Relaxed point defects in Bi3SbO8 (P-1)

Each is one defect in a periodic cell, named by the atoms that it adds and removes. Nearby atoms may have rearranged, and its site needn't be the most stable one. Unless it was free, the lattice is the bulk crystal's, which may come from another functional.

One Bi vacancy (Bi14O40Sb5, charge +1), loosely relaxed in r2SCAN:
59
Lattice="6.1157 5.1376 -5.3847 8.6145 -4.7006 -0.0651 -1.3319 -8.6821 -5.3172" pbc="T T T"
Bi 9.196 -5.969 -10.659
O 6.251 -3.531 -9.817
Bi 12.777 -7.022 -9.358
O 8.91 -4.672 -8.984
O 10.994 -9.436 -8.837
O 12.941 -5.223 -8.188
O 10.597 -6.79 -8.136
Sb 7.277 -3.911 -8.109
O 8.442 -2.281 -8.068
Sb 9.474 -8.419 -8.014
O 6.159 -5.543 -7.983
O 3.813 -7.108 -7.947
O 5.762 -2.888 -7.294
O 7.842 -7.649 -7.148
O 12.572 -2.988 -7.121
Bi 11.005 -5.043 -6.894
Bi 3.971 -5.314 -6.767
Bi 8.955 -0.504 -6.76
Bi 6.601 -9.923 -6.568
O 8.048 -4.49 -6.383
O 3.124 -9.223 -6.299
O 6.302 0.088 -6.35
O 1.88 -4.1 -6.238
O 5.496 -6.661 -5.667
O 10.316 -1.88 -5.654
O 3.601 -1.789 -5.708
O 8.411 2.535 -5.56
Bi 7.553 -6.361 -5.472
O 7.78 -11.158 -5.446
Bi 5.721 -1.849 -5.414
Bi 12.376 -1.809 -5.392
O 2.846 -6.332 -5.309
O 9.673 -6.167 -5.254
O 7.784 -1.765 -5.155
O 5.137 -10.819 -5.069
O 5.877 2.826 -5.032
O 7.546 -8.252 -4.454
O 11.792 -3.748 -4.468
O 5.1 -3.636 -4.392
Bi 2.243 -2.972 -4.405
O 10.025 0.849 -4.418
Bi 4.025 -7.55 -4.174
Bi 9.14 -3.14 -4.05
Bi 7.1 1.392 -3.91
O 7.443 -5.145 -3.78
O 5.532 -0.655 -3.695
O 1.388 -4.56 -3.306
O 4.661 -5.896 -2.85
O 3.002 -1.779 -2.886
Sb 3.889 0.011 -2.793
Sb 5.995 -4.398 -2.716
O 9.647 -1.367 -2.737
Sb -0.522 -4.108 -2.572
O 7.316 -2.896 -2.58
O 0.408 -2.337 -2.48
O 1.978 0.451 -2.064
O 4.553 -3.676 -1.623
O 6.916 -5.166 -1.041
Bi 1.082 -1.104 -0.947

One Bi vacancy (Bi14O40Sb5, charge -1, atomic moments summing to 1.7 μB), loosely relaxed in r2SCAN:
59
Lattice="6.1157 5.1376 -5.3847 8.6145 -4.7006 -0.0651 -1.3319 -8.6821 -5.3172" pbc="T T T"
Bi 9.092 -5.899 -10.677
O 6.891 -3.209 -9.875
O 10.83 -9.632 -8.857
O 8.923 -4.848 -8.841
O 12.905 -5.461 -8.22
O 6.088 -5.32 -8.169
Sb 9.377 -8.516 -8.098
O 10.633 -7.049 -8.082
Sb 7.388 -3.827 -8.061
O 8.696 -2.342 -7.977
O 4.036 -6.982 -7.901
O 12.536 -2.978 -7.26
O 7.773 -7.58 -7.226
O 5.873 -2.88 -7.186
Bi 10.922 -5.325 -6.935
Bi 4.221 -5.085 -6.853
Bi 8.986 -0.577 -6.736
Bi 6.388 -9.921 -6.604
O 9.998 -9.165 -6.315
O 8.048 -4.514 -6.302
O 6.146 0.07 -6.313
O 3.356 -9.14 -6.241
O 10.295 -1.913 -5.65
O 7.607 -11.271 -5.62
O 5.562 -6.404 -5.622
O 3.64 -1.838 -5.647
O 8.35 2.73 -5.591
Bi 7.637 -6.426 -5.44
Bi 12.386 -1.869 -5.423
Bi 5.713 -1.816 -5.362
Bi 0.999 -6.385 -5.318
O 9.726 -6.387 -5.242
O 3.08 -6.28 -5.182
O 7.795 -1.774 -5.168
O 5.856 2.824 -5.146
O 5.057 -10.74 -4.927
O 7.267 -8.351 -4.48
O 3.365 0.935 -4.458
O 9.984 0.852 -4.52
O 5.278 -3.666 -4.416
Bi 4.373 -7.61 -4.096
Bi 9.124 -3.111 -4.086
Bi 2.413 -2.966 -4.013
Bi 7.17 1.52 -4.005
O 7.518 -5.323 -3.634
O 5.559 -0.694 -3.569
O 0.912 -5.212 -3.523
O 9.356 -1.292 -2.868
O 4.655 -5.852 -2.833
O 2.705 -1.205 -2.781
Sb 6.001 -4.413 -2.703
Sb 4.023 0.25 -2.696
Sb -0.612 -4.265 -2.649
O 7.314 -2.948 -2.586
O 0.638 -2.775 -2.535
O 4.518 -3.448 -1.773
O 2.515 1.218 -1.841
Bi 0.906 -0.988 -1.184
O 6.709 -5.187 -1.019

One Bi vacancy (Bi14O40Sb5, charge -3), loosely relaxed in r2SCAN:
59
Lattice="6.1157 5.1376 -5.3847 8.6145 -4.7006 -0.0651 -1.3319 -8.6821 -5.3172" pbc="T T T"
Bi 9.161 -5.912 -10.708
O 6.904 -3.21 -9.871
O 8.952 -4.823 -8.876
O 10.837 -9.629 -8.836
O 12.868 -5.374 -8.155
O 6.096 -5.319 -8.184
Sb 9.36 -8.506 -8.081
Sb 7.419 -3.845 -8.063
O 10.648 -7.11 -7.979
O 8.711 -2.348 -7.968
Sb 5.444 0.812 -8.011
O 4.051 -6.976 -7.909
O 7.784 -7.529 -7.248
O 5.906 -2.94 -7.164
O 12.552 -2.885 -7.226
Bi 11.036 -5.32 -7.012
Bi 4.232 -5.085 -6.844
Bi 8.988 -0.566 -6.739
Bi 6.239 -9.934 -6.538
O 9.984 -9.182 -6.298
O 3.339 -9.108 -6.27
O 8.074 -4.538 -6.314
O 6.215 0.118 -6.255
O 7.569 -11.27 -5.63
O 5.568 -6.394 -5.627
O 10.302 -1.884 -5.64
O 3.631 -1.845 -5.585
O 8.391 2.728 -5.592
Bi 7.664 -6.434 -5.43
Bi 5.706 -1.789 -5.403
Bi 12.394 -1.833 -5.41
Bi 0.953 -6.381 -5.316
O 9.73 -6.387 -5.194
O 3.058 -6.295 -5.197
O 7.798 -1.771 -5.174
O 5.037 -10.968 -5.067
O 5.872 2.847 -5.121
O 7.263 -8.309 -4.467
O 5.291 -3.661 -4.452
O 9.987 0.854 -4.519
O 3.37 0.962 -4.45
Bi 4.362 -7.617 -4.12
Bi 9.139 -3.064 -4.047
Bi 2.393 -2.979 -4.005
Bi 7.206 1.515 -4.012
O 7.506 -5.326 -3.627
O 5.542 -0.701 -3.576
O 0.901 -5.226 -3.512
O 4.644 -5.858 -2.865
O 9.363 -1.274 -2.875
O 2.699 -1.206 -2.784
Sb 5.985 -4.404 -2.73
Sb 4.02 0.261 -2.701
O 7.286 -2.929 -2.61
O 0.623 -2.827 -2.499
O 2.497 1.223 -1.852
O 4.453 -3.481 -1.839
Bi 0.921 -1.027 -1.206
O 6.692 -5.161 -1.034

One Bi vacancy (Bi14O40Sb5, charge -5), loosely relaxed in r2SCAN:
59
Lattice="6.1157 5.1376 -5.3847 8.6145 -4.7006 -0.0651 -1.3319 -8.6821 -5.3172" pbc="T T T"
Bi 9.155 -5.938 -10.698
O 6.478 -3.377 -9.788
Bi 12.891 -7.106 -9.452
O 10.894 -9.53 -8.89
O 8.895 -4.795 -8.93
O 12.858 -5.31 -8.212
O 10.664 -6.889 -8.095
Sb 7.303 -3.898 -8.116
Sb 9.457 -8.438 -8.011
O 6.096 -5.447 -8.033
O 8.651 -2.421 -7.958
O 3.902 -7.026 -7.914
O 12.572 -2.906 -7.276
O 7.866 -7.54 -7.198
O 5.866 -2.807 -7.237
Bi 10.986 -5.216 -6.816
Bi 8.861 -0.6 -6.842
Bi 3.869 -5.229 -6.677
Bi 6.411 -9.849 -6.583
O 8.03 -4.522 -6.352
O 3.236 -9.145 -6.251
O 1.667 -4.258 -6.274
O 6.072 0.167 -6.159
O 7.662 -11.147 -5.603
O 5.553 -6.492 -5.605
O 3.631 -1.861 -5.645
O 10.311 -1.891 -5.641
O 8.39 2.664 -5.598
Bi 7.605 -6.397 -5.43
Bi 12.396 -1.856 -5.45
Bi 5.696 -1.797 -5.361
O 9.702 -6.321 -5.212
O 7.781 -1.762 -5.169
O 5.092 -10.98 -5.138
O 2.984 -6.322 -5.137
O 5.847 2.906 -5.1
O 3.407 0.879 -4.588
O 7.407 -8.327 -4.492
O 10.063 0.868 -4.459
O 5.294 -3.681 -4.447
Bi 4.234 -7.621 -4.158
Bi 2.198 -3.212 -4.13
Bi 9.232 -3.054 -3.965
Bi 7.107 1.562 -3.993
O 7.494 -5.297 -3.62
O 5.52 -0.749 -3.535
O 1.039 -5.137 -3.255
O 9.441 -1.232 -2.852
O 4.655 -5.871 -2.833
O 2.775 -1.407 -2.811
Sb 5.989 -4.395 -2.713
Sb 3.928 0.172 -2.75
Sb -0.567 -4.263 -2.612
O 7.324 -2.919 -2.59
O 0.587 -2.685 -2.549
O 2.321 1.047 -2.109
O 4.484 -3.492 -1.806
Bi 1.162 -0.884 -1.232
O 6.686 -5.111 -0.979

One Bi vacancy (Bi14O40Sb5, charge -2, atomic moments summing to 0.9 μB), loosely relaxed in r2SCAN:
59
Lattice="6.1157 5.1376 -5.3847 8.6145 -4.7006 -0.0651 -1.3319 -8.6821 -5.3172" pbc="T T T"
Bi 9.087 -5.906 -10.696
O 6.9 -3.217 -9.869
O 10.821 -9.613 -8.851
O 8.941 -4.838 -8.869
O 12.855 -5.367 -8.188
O 6.105 -5.335 -8.175
Sb 9.357 -8.506 -8.089
O 10.625 -7.049 -8.079
Sb 7.411 -3.845 -8.059
O 8.711 -2.351 -7.974
Sb 5.448 0.812 -8.024
O 4.042 -6.98 -7.897
O 7.765 -7.567 -7.239
O 5.898 -2.946 -7.161
O 12.538 -2.906 -7.23
Bi 11.062 -5.283 -7.007
Bi 4.261 -5.079 -6.844
Bi 8.976 -0.573 -6.739
Bi 6.37 -9.947 -6.559
O 9.981 -9.171 -6.31
O 3.363 -9.141 -6.256
O 8.08 -4.532 -6.308
O 6.201 0.109 -6.267
O 7.613 -11.297 -5.619
O 5.58 -6.389 -5.618
O 3.627 -1.859 -5.614
O 10.287 -1.895 -5.637
O 8.343 2.719 -5.604
Bi 7.67 -6.433 -5.43
Bi 5.7 -1.794 -5.399
Bi 12.379 -1.839 -5.413
Bi 1.003 -6.394 -5.307
O 9.735 -6.399 -5.223
O 3.087 -6.284 -5.182
O 7.79 -1.782 -5.175
O 5.851 2.851 -5.118
O 5.033 -10.846 -4.988
O 7.265 -8.318 -4.487
O 9.972 0.849 -4.523
O 3.369 0.952 -4.453
O 5.286 -3.653 -4.429
Bi 4.389 -7.606 -4.1
Bi 9.113 -3.106 -4.084
Bi 2.387 -2.976 -4.006
Bi 7.163 1.502 -4.015
O 7.518 -5.305 -3.629
O 5.55 -0.696 -3.576
O 0.908 -5.228 -3.519
O 9.348 -1.293 -2.863
O 4.655 -5.852 -2.841
O 2.697 -1.208 -2.78
Sb 5.992 -4.401 -2.717
Sb 4.022 0.251 -2.7
O 7.303 -2.931 -2.588
O 0.603 -2.815 -2.521
O 4.483 -3.458 -1.802
O 2.52 1.219 -1.838
Bi 0.885 -1.02 -1.209
O 6.693 -5.154 -1.018

One Bi vacancy (Bi14O40Sb5, charge -4, atomic moments summing to 0.9 μB), loosely relaxed in r2SCAN:
59
Lattice="6.1157 5.1376 -5.3847 8.6145 -4.7006 -0.0651 -1.3319 -8.6821 -5.3172" pbc="T T T"
Bi 9.169 -5.942 -10.689
O 6.469 -3.388 -9.798
Bi 12.862 -7.112 -9.45
O 10.908 -9.528 -8.878
O 8.901 -4.786 -8.927
O 12.851 -5.312 -8.214
O 10.661 -6.887 -8.095
Sb 7.3 -3.895 -8.119
Sb 9.46 -8.441 -8.009
O 6.099 -5.449 -8.032
O 8.615 -2.388 -7.97
O 3.909 -7.025 -7.914
O 12.552 -2.894 -7.264
O 7.86 -7.549 -7.201
O 5.853 -2.808 -7.249
Bi 10.969 -5.206 -6.826
Bi 8.912 -0.592 -6.813
Bi 3.898 -5.224 -6.68
Bi 6.438 -9.854 -6.583
O 3.241 -9.155 -6.256
O 8.026 -4.511 -6.347
O 1.677 -4.247 -6.263
O 6.073 0.152 -6.186
O 7.681 -11.148 -5.581
O 5.542 -6.499 -5.607
O 10.309 -1.899 -5.648
O 3.624 -1.847 -5.645
O 8.4 2.658 -5.589
Bi 7.591 -6.392 -5.438
Bi 12.395 -1.853 -5.436
Bi 5.698 -1.801 -5.375
O 2.964 -6.322 -5.16
O 9.692 -6.312 -5.222
O 7.784 -1.754 -5.162
O 5.103 -10.973 -5.135
O 5.855 2.893 -5.1
O 3.404 0.894 -4.56
O 7.403 -8.318 -4.487
O 5.3 -3.682 -4.454
O 10.067 0.857 -4.463
Bi 4.207 -7.617 -4.159
Bi 2.237 -3.164 -4.182
Bi 9.182 -3.061 -3.996
Bi 7.126 1.552 -3.983
O 7.493 -5.318 -3.611
O 5.539 -0.76 -3.546
O 1.041 -5.083 -3.296
O 4.643 -5.86 -2.838
O 2.741 -1.361 -2.85
O 9.477 -1.265 -2.84
Sb 3.969 0.16 -2.752
Sb 5.989 -4.395 -2.713
Sb -0.608 -4.251 -2.609
O 7.335 -2.931 -2.587
O 0.621 -2.731 -2.511
O 2.32 0.992 -2.065
O 4.485 -3.472 -1.814
Bi 1.124 -0.929 -1.18
O 6.679 -5.11 -0.972

One Sb vacancy (Bi15O40Sb4, charge +1), loosely relaxed in r2SCAN:
59
Lattice="6.1157 5.1376 -5.3847 8.6145 -4.7006 -0.0651 -1.3319 -8.6821 -5.3172" pbc="T T T"
O 6.062 -3.054 -9.849
Bi 12.614 -7.156 -9.368
O 11.029 -9.203 -9.109
O 10.185 -4.531 -8.969
O 8.655 -2.282 -8.488
O 12.777 -5.436 -8.156
Sb 9.409 -8.521 -8.105
Sb 14.022 -3.875 -8.073
O 10.653 -6.958 -8.026
O 3.902 -6.878 -7.937
O 6.133 -5.405 -7.665
O 7.848 -7.682 -7.151
O 4.614 -3.162 -7.151
O 12.412 -3.19 -7.07
Bi 6.276 -9.804 -6.901
Bi 8.82 -0.79 -6.941
Bi 10.806 -5.231 -6.804
Bi 4.258 -5.194 -6.691
O 1.672 -4.666 -6.478
O 6.171 -0.064 -6.384
O 8.719 -4.655 -6.256
O 3.505 -9.06 -6.207
O 10.259 -1.925 -5.731
O 7.585 -10.787 -5.564
O 5.536 -6.709 -5.649
Bi 7.697 -6.423 -5.47
O 7.646 -2.129 -5.519
O 5.192 -11.307 -5.417
Bi 12.378 -1.859 -5.432
Bi 5.557 -1.835 -5.395
Bi 3.14 -10.999 -5.33
O 3.51 -1.534 -5.31
O 8.496 3.113 -5.283
O 9.733 -6.752 -5.228
Bi 1.005 -6.421 -5.246
O 3.168 -6.117 -5.095
O 5.882 2.898 -5.076
O 5.196 -3.774 -4.522
O 9.977 1.046 -4.415
O 7.024 -8.174 -4.256
O 11.792 -3.619 -4.342
Bi 9.103 -3.2 -4.237
Bi 4.432 -7.643 -4.06
Bi 7.32 1.768 -3.868
O 7.497 -5.233 -3.771
Bi 2.434 -3.035 -3.833
O 0.852 -5.151 -3.579
O 5.554 -0.687 -3.569
O 9.412 -1.278 -3.024
O 4.789 -5.964 -2.8
O 7.292 -2.915 -2.763
Sb 5.996 -4.392 -2.738
Sb 4.03 0.233 -2.675
O 2.736 -1.241 -2.65
O 0.623 -2.878 -2.393
O 4.477 -3.468 -1.84
O 2.533 1.068 -1.626
Bi 0.917 -0.961 -1.182
O 6.843 -5.235 -1.131

One Sb vacancy (Bi15O40Sb4, charge -1, atomic moments summing to 1.7 μB), loosely relaxed in r2SCAN:
59
Lattice="6.1157 5.1376 -5.3847 8.6145 -4.7006 -0.0651 -1.3319 -8.6821 -5.3172" pbc="T T T"
O 6.301 -3.036 -9.922
Bi 12.672 -7.152 -9.426
O 10.951 -9.41 -8.98
O 9.669 -4.662 -8.927
O 8.658 -2.209 -8.291
O 12.74 -5.376 -8.211
Sb 9.384 -8.528 -8.089
Sb 14.041 -3.88 -8.096
O 10.709 -7.068 -7.963
O 6.09 -5.393 -7.981
O 3.981 -6.961 -7.944
O 7.858 -7.587 -7.177
O 12.465 -3.017 -7.205
O 4.899 -3.16 -7.097
Bi 8.864 -0.689 -6.851
Bi 6.236 -9.777 -6.836
Bi 10.752 -5.297 -6.795
Bi 4.428 -5.225 -6.751
O 6.121 -0.039 -6.361
O 1.538 -4.573 -6.35
O 3.421 -9.08 -6.248
O 8.572 -4.648 -6.191
O 10.258 -1.933 -5.707
O 7.58 -10.879 -5.621
O 5.623 -6.516 -5.556
Bi 7.72 -6.444 -5.386
O 7.667 -2.027 -5.409
Bi 5.562 -1.865 -5.412
Bi 12.368 -1.863 -5.438
O 8.454 2.954 -5.435
O 5.168 -11.136 -5.35
Bi 3.115 -10.989 -5.305
Bi 1.029 -6.393 -5.323
O 3.516 -1.633 -5.337
O 9.764 -6.669 -5.177
O 3.183 -6.186 -5.173
O 5.861 2.87 -5.137
O 5.246 -3.751 -4.459
O 11.885 -3.703 -4.464
O 10.026 0.988 -4.452
O 7.189 -8.264 -4.393
Bi 9.084 -3.174 -4.186
Bi 4.35 -7.666 -3.964
Bi 7.278 1.666 -3.99
Bi 2.47 -3.057 -3.856
O 7.525 -5.289 -3.62
O 0.856 -5.212 -3.562
O 5.539 -0.742 -3.572
O 9.367 -1.262 -2.993
O 4.733 -5.87 -2.764
Sb 5.998 -4.377 -2.688
O 7.312 -2.909 -2.691
O 2.697 -1.228 -2.709
Sb 4.026 0.226 -2.711
O 0.648 -2.884 -2.423
O 4.485 -3.396 -1.836
O 2.528 1.17 -1.792
Bi 0.943 -0.967 -1.21
O 6.755 -5.141 -0.996

One Sb vacancy (Bi15O40Sb4, charge -3, atomic moments summing to 1.7 μB), loosely relaxed in r2SCAN:
59
Lattice="6.1157 5.1376 -5.3847 8.6145 -4.7006 -0.0651 -1.3319 -8.6821 -5.3172" pbc="T T T"
Bi 12.704 -7.133 -9.406
O 10.904 -9.479 -8.932
O 9.513 -4.692 -8.941
O 12.734 -5.317 -8.26
Sb 9.368 -8.528 -8.069
O 8.689 -2.282 -8.099
O 6.12 -5.413 -8.025
O 10.692 -7.082 -7.92
O 4.006 -6.989 -7.949
O 7.845 -7.563 -7.193
O 5.296 -3.007 -7.176
O 12.523 -2.92 -7.248
Bi 6.22 -9.786 -6.818
Bi 10.719 -5.264 -6.775
Bi 4.443 -5.152 -6.784
Bi 8.893 -0.655 -6.821
O 10.052 -9.259 -6.352
O 3.388 -9.096 -6.264
O 6.099 0.031 -6.334
O 8.43 -4.609 -6.093
O 10.276 -1.926 -5.678
O 7.564 -10.924 -5.637
O 5.588 -6.537 -5.583
O 8.438 2.875 -5.502
Bi 7.677 -6.417 -5.386
Bi 12.379 -1.859 -5.432
Bi 5.596 -1.835 -5.431
O 3.541 -1.748 -5.413
O 5.154 -11.086 -5.318
Bi 3.098 -11.002 -5.301
Bi 1.02 -6.422 -5.344
O 7.704 -1.895 -5.299
O 9.747 -6.615 -5.161
O 3.109 -6.296 -5.152
O 5.867 2.905 -5.125
O 0.265 -8.23 -4.639
O 5.306 -3.74 -4.467
O 3.343 0.954 -4.461
O 10.044 0.952 -4.465
O 7.258 -8.28 -4.444
Bi 9.052 -3.183 -4.194
Bi 7.25 1.636 -3.979
Bi 4.254 -7.684 -3.95
Bi 2.477 -3.052 -3.916
O 5.539 -0.773 -3.567
O 7.503 -5.356 -3.542
O 0.85 -5.273 -3.539
O 9.35 -1.263 -2.971
O 4.691 -5.848 -2.781
O 2.712 -1.226 -2.753
Sb 7.942 -9.009 -2.725
Sb 5.989 -4.39 -2.689
O 7.316 -2.929 -2.662
Sb 4.039 0.236 -2.725
O 0.679 -2.893 -2.444
O 2.525 1.2 -1.87
O 4.488 -3.38 -1.848
Bi 0.975 -0.975 -1.223
O 6.684 -5.108 -0.951

One Sb vacancy (Bi15O40Sb4, charge -5), loosely relaxed in r2SCAN:
59
Lattice="6.1157 5.1376 -5.3847 8.6145 -4.7006 -0.0651 -1.3319 -8.6821 -5.3172" pbc="T T T"
Bi 9.212 -5.884 -10.634
Bi 12.785 -7.142 -9.332
O 10.881 -9.523 -8.908
O 9.391 -4.82 -8.887
O 12.706 -5.274 -8.276
Sb 9.359 -8.539 -8.056
O 6.065 -5.327 -8.13
O 8.744 -2.37 -7.99
O 10.721 -7.126 -7.906
O 4.023 -7.018 -7.93
O 12.544 -2.878 -7.273
O 7.852 -7.515 -7.211
O 5.421 -2.879 -7.229
Bi 10.642 -5.259 -6.851
Bi 6.204 -9.796 -6.761
Bi 4.446 -5.089 -6.794
Bi 8.889 -0.679 -6.845
O 9.997 -9.265 -6.322
O 3.365 -9.141 -6.278
O 6.082 0.085 -6.329
O 8.413 -4.574 -6.063
O 7.57 -10.927 -5.596
O 5.613 -6.433 -5.571
O 10.285 -1.905 -5.646
O 8.435 2.825 -5.553
Bi 5.599 -1.816 -5.482
Bi 7.663 -6.378 -5.386
Bi 12.379 -1.859 -5.432
O 3.53 -1.725 -5.447
O 5.166 -11.112 -5.284
Bi 1.032 -6.458 -5.347
O 9.74 -6.609 -5.201
O 3.083 -6.403 -5.162
O 7.708 -1.843 -5.247
O 5.858 2.886 -5.156
O 0.282 -8.262 -4.668
O 7.313 -8.272 -4.475
O 5.331 -3.696 -4.453
O 3.366 0.948 -4.479
O 10.063 0.897 -4.471
Bi 9.038 -3.167 -4.178
Bi 2.49 -3.041 -3.971
Bi 7.254 1.662 -3.955
Bi 4.249 -7.748 -3.939
O 5.533 -0.799 -3.586
O 0.845 -5.32 -3.522
O 7.514 -5.337 -3.51
O 9.329 -1.263 -2.922
O 4.673 -5.819 -2.801
O 2.705 -1.224 -2.801
Sb 7.951 -8.998 -2.74
Sb 5.975 -4.379 -2.678
Sb 4.052 0.224 -2.736
O 7.323 -2.932 -2.613
O 0.698 -2.892 -2.493
O 2.512 1.181 -1.904
O 4.494 -3.356 -1.827
Bi 0.99 -0.988 -1.237
O 6.661 -5.103 -0.936

One Sb vacancy (Bi15O40Sb4, charge -2, atomic moments summing to 2.5 μB), loosely relaxed in r2SCAN:
59
Lattice="6.1157 5.1376 -5.3847 8.6145 -4.7006 -0.0651 -1.3319 -8.6821 -5.3172" pbc="T T T"
Bi 9.144 -5.892 -10.691
Bi 12.643 -7.091 -9.438
O 10.861 -9.501 -8.91
O 9.459 -4.751 -8.873
O 12.761 -5.309 -8.245
O 8.735 -2.439 -8.242
Sb 9.342 -8.514 -8.056
O 6.193 -5.428 -8.049
O 10.666 -7.062 -7.927
O 4.034 -6.981 -7.932
O 7.838 -7.513 -7.189
O 5.417 -2.994 -7.216
O 12.56 -2.888 -7.242
Bi 8.924 -0.812 -6.942
Bi 6.23 -9.743 -6.815
Bi 4.29 -5.131 -6.762
Bi 10.725 -5.261 -6.737
O 10.014 -9.267 -6.334
O 6.111 0.072 -6.284
O 3.339 -9.089 -6.221
O 8.492 -4.582 -6.057
O 5.666 -6.393 -5.727
O 10.273 -1.99 -5.696
O 7.539 -10.937 -5.631
O 3.584 -1.838 -5.485
O 8.386 2.881 -5.495
Bi 7.72 -6.384 -5.366
Bi 12.359 -1.854 -5.423
Bi 5.636 -1.817 -5.398
Bi 1.015 -6.443 -5.306
O 7.717 -1.925 -5.307
O 5.095 -10.974 -5.222
O 3.124 -6.301 -5.202
O 9.799 -6.605 -5.147
O 5.855 2.951 -5.088
O 0.221 -8.253 -4.611
O 5.308 -3.722 -4.459
O 3.379 0.938 -4.452
O 10.009 0.93 -4.472
O 7.301 -8.251 -4.45
Bi 4.363 -7.72 -4.079
Bi 9.044 -3.197 -4.146
Bi 7.175 1.547 -4.091
Bi 2.508 -3.069 -3.878
O 0.861 -5.306 -3.504
O 7.524 -5.331 -3.509
O 5.561 -0.735 -3.548
O 9.304 -1.228 -2.96
O 4.71 -5.864 -2.836
Sb 7.953 -8.999 -2.714
Sb 5.976 -4.385 -2.679
O 2.731 -1.226 -2.749
Sb 4.035 0.248 -2.698
O 7.279 -2.906 -2.625
O 0.709 -2.902 -2.432
O 2.508 1.204 -1.855
O 4.451 -3.393 -1.844
Bi 0.95 -0.956 -1.25
O 6.636 -5.074 -0.915

One Sb vacancy (Bi15O40Sb4, charge -4, atomic moments summing to 0.9 μB), loosely relaxed in r2SCAN:
59
Lattice="6.1157 5.1376 -5.3847 8.6145 -4.7006 -0.0651 -1.3319 -8.6821 -5.3172" pbc="T T T"
Bi 9.211 -5.868 -10.651
Bi 12.748 -7.136 -9.368
O 10.887 -9.509 -8.914
O 9.454 -4.742 -8.917
O 12.723 -5.296 -8.264
Sb 9.359 -8.532 -8.061
O 6.106 -5.372 -8.068
O 8.704 -2.327 -8.052
O 10.704 -7.104 -7.918
O 4.025 -7.011 -7.944
O 12.538 -2.892 -7.268
O 7.848 -7.518 -7.211
O 5.356 -2.958 -7.198
Bi 6.204 -9.791 -6.788
Bi 10.679 -5.264 -6.814
Bi 4.436 -5.124 -6.786
Bi 8.891 -0.666 -6.825
O 10.015 -9.26 -6.332
O 3.379 -9.118 -6.274
O 6.089 0.061 -6.328
O 8.414 -4.592 -6.079
O 10.279 -1.922 -5.664
O 7.563 -10.927 -5.617
O 5.596 -6.48 -5.568
Bi 5.6 -1.831 -5.465
O 8.436 2.851 -5.531
Bi 1.022 -6.443 -5.35
Bi 7.674 -6.394 -5.382
Bi 12.379 -1.859 -5.432
O 3.537 -1.735 -5.432
O 5.159 -11.101 -5.298
O 7.707 -1.869 -5.269
O 9.747 -6.61 -5.18
O 3.1 -6.356 -5.165
O 5.864 2.904 -5.137
O 0.28 -8.244 -4.653
O 7.296 -8.279 -4.466
O 5.316 -3.718 -4.457
O 3.364 0.949 -4.477
O 10.055 0.922 -4.472
Bi 9.043 -3.178 -4.177
Bi 7.251 1.649 -3.976
Bi 4.26 -7.713 -3.947
Bi 2.491 -3.046 -3.944
O 5.54 -0.794 -3.582
O 0.848 -5.318 -3.522
O 7.503 -5.346 -3.518
O 9.333 -1.259 -2.945
O 4.671 -5.827 -2.788
O 2.71 -1.224 -2.782
Sb 7.951 -9.004 -2.736
Sb 5.976 -4.38 -2.677
Sb 4.051 0.225 -2.737
O 7.317 -2.931 -2.632
O 0.695 -2.895 -2.47
O 2.524 1.191 -1.896
O 4.487 -3.361 -1.832
Bi 0.984 -0.977 -1.238
O 6.664 -5.104 -0.938

One O vacancy (Bi15O39Sb5, charge -2), loosely relaxed in r2SCAN:
59
Lattice="6.1157 5.1376 -5.3847 8.6145 -4.7006 -0.0651 -1.3319 -8.6821 -5.3172" pbc="T T T"
O 6.791 -3.188 -9.86
Bi 12.464 -7.193 -9.379
O 10.839 -9.479 -8.913
O 8.927 -4.896 -8.908
O 6.14 -5.342 -8.169
Sb 9.272 -8.544 -8.127
Sb 7.425 -3.852 -8.058
O 10.606 -7.052 -7.992
O 12.818 -5.524 -7.962
O 8.709 -2.367 -8.022
Sb 5.432 0.768 -8.034
O 4.057 -6.875 -7.848
O 7.734 -7.61 -7.368
O 12.551 -2.898 -7.268
O 5.913 -2.984 -7.208
Bi 10.589 -5.087 -7.046
Bi 6.267 -9.783 -6.698
Bi 8.906 -0.662 -6.701
Bi 4.466 -5.087 -6.615
O 8.31 -4.561 -6.402
O 9.866 -9.161 -6.302
O 6.307 0.277 -6.347
O 3.387 -9.095 -6.172
O 8.334 2.737 -5.663
O 7.558 -11.207 -5.604
O 10.256 -2.011 -5.642
O 5.695 -6.442 -5.539
Bi 12.344 -1.859 -5.43
Bi 5.481 -1.636 -5.447
Bi 7.889 -6.627 -5.289
Bi 1.034 -6.387 -5.343
O 10.46 -6.307 -5.318
O 7.63 -1.819 -5.229
O 5.83 2.952 -5.163
O 5.05 -10.967 -5.067
O 3.11 -6.277 -5.14
O 10.027 0.833 -4.612
O 3.542 0.914 -4.463
O 7.07 -8.594 -4.405
O 5.159 -3.708 -4.417
Bi 4.494 -7.594 -4.08
Bi 8.886 -3.155 -4.11
Bi 7.119 1.546 -4.035
Bi 2.534 -3.051 -3.853
O 0.88 -5.29 -3.523
O 7.498 -5.235 -3.524
O 5.684 -0.61 -3.42
O 9.325 -1.365 -2.903
O 4.664 -5.895 -2.761
O 0.587 -2.758 -2.768
Sb 5.94 -4.394 -2.722
O 2.825 -1.219 -2.728
O 7.214 -2.885 -2.562
Sb 4.123 0.299 -2.645
O 4.409 -3.399 -1.886
O 2.537 1.204 -1.843
Bi 0.935 -1.033 -1.343
O 6.556 -5.058 -0.905
Bi 4.304 -2.366 -0.062
